Relaxed structures from a DFT study of gaseous SnF2(OH)2; name: difluorodihydroxotin

They can include metastable forms and fragments. An ion may have rearranged or come apart. Learned potentials proposed many of the starting structures.

The neutral form of SnF2(OH)2 (2 F, 2 H, 2 O and 1 Sn atoms, singlet), relaxed in ωB97X-D3(BJ):
7
pbc="F F F"
Sn 0.091 0.104 0.118
F -0.474 1.73 0.923
F 1.828 -0.221 0.817
O -1.166 -1.259 0.618
H -1.686 -1.026 1.394
O 0.253 0.25 -1.79
H 1.155 0.423 -2.079

The cation of SnF2(OH)2 (2 F, 2 H, 2 O and 1 Sn atoms, charge +1, doublet), relaxed in ωB97X-D3(BJ):
7
pbc="F F F"
Sn 0.323 -0.705 -0.205
F 0.538 -1.163 -1.985
F 0.862 -1.912 1.09
O -1.376 0.276 0.131
H -1.622 0.454 1.059
O 0.71 1.181 0.294
H 0.565 1.869 -0.383

The anion of SnF2(OH)2 (2 F, 2 H, 2 O and 1 Sn atoms, charge -1, doublet), relaxed in ωB97X-D3(BJ):
7
pbc="F F F"
Sn -0.326 -0.541 -0.221
F -1.76 -0.452 1.231
F 0.967 -0.867 -1.769
O 1.202 -0.531 1.068
H 1.99 -0.614 0.521
O -0.708 1.352 -0.734
H -1.364 1.653 -0.096
